Relaxed structures from a DFT study of the gas-phase insertion SiH2I2 + SiH2 → SiH3SiHI2

They can include metastable forms and fragments. Learned potentials proposed many of the starting structures.

The reactants' complex (4 H, 2 I and 2 Si atoms, singlet), relaxed in ωB97X-D3(BJ):
8
pbc="F F F"
I 0.79 0.815 1.35
Si 0.146 0.804 -1.016
H -1.319 0.843 -1.1
H 0.853 -0.295 -1.686
I 0.984 2.888 -1.957
Si -0.55 -1.482 0.838
H -1.43 -1.277 2.051
H 0.526 -2.298 1.52
